Relaxed structures from a DFT study of the gas-phase reaction HfCl4 + Si(OSiH3)3 → HfCl3 + SiCl(OSiH3)3; second reactant: a molecular model of an E′ centre, surface modeled: silica

They can include metastable forms and fragments. Learned potentials proposed many of the starting structures.

The products' complex (4 Cl, 9 H, 1 Hf, 3 O and 4 Si atoms, doublet), relaxed in ωB97X-D3(BJ):
21
pbc="F F F"
Hf 2.064 1.715 -0.941
Cl 2.373 2.263 1.346
Cl -1.043 0.298 -2.17
Cl 3.058 0.173 -2.461
Cl 1.712 3.696 -2.132
Si -2.249 -2.761 -0.061
H -3.286 -2.473 0.957
H -1.668 -4.105 0.154
H -2.822 -2.648 -1.423
O -1.018 -1.667 0.1
Si -0.572 -0.169 -0.253
O 1.08 -0.17 -0.142
Si 2.098 -1.41 0.415
H 1.584 -1.836 1.733
H 2.075 -2.515 -0.562
H 3.429 -0.783 0.533
O -1.187 0.897 0.762
Si -1.362 2.533 0.99
H -0.913 2.857 2.359
H -0.554 3.251 -0.024
H -2.798 2.855 0.819

The reactants' complex (4 Cl, 9 H, 1 Hf, 3 O and 4 Si atoms, doublet), relaxed in ωB97X-D3(BJ):
21
pbc="F F F"
Hf 1.664 1.505 1.401
Cl 0.224 0.673 3.092
Cl 1.104 2.946 -0.397
Cl 2.681 3.137 2.722
Cl 3.542 0.16 0.998
Si -0.8 1.369 -2.861
H -0.9 2.843 -2.923
H 0.611 0.93 -2.998
H -1.621 0.753 -3.929
O -1.4 0.813 -1.421
Si -0.955 0.527 0.1
O 0.626 -0.079 0.11
Si 1.228 -1.472 -0.64
H 0.051 -2.067 -1.319
H 1.749 -2.382 0.397
H 2.253 -1.076 -1.622
O -1.947 -0.578 0.723
Si -2.009 -1.739 1.901
H -2.446 -1.146 3.183
H -2.986 -2.755 1.446
H -0.668 -2.36 2.037
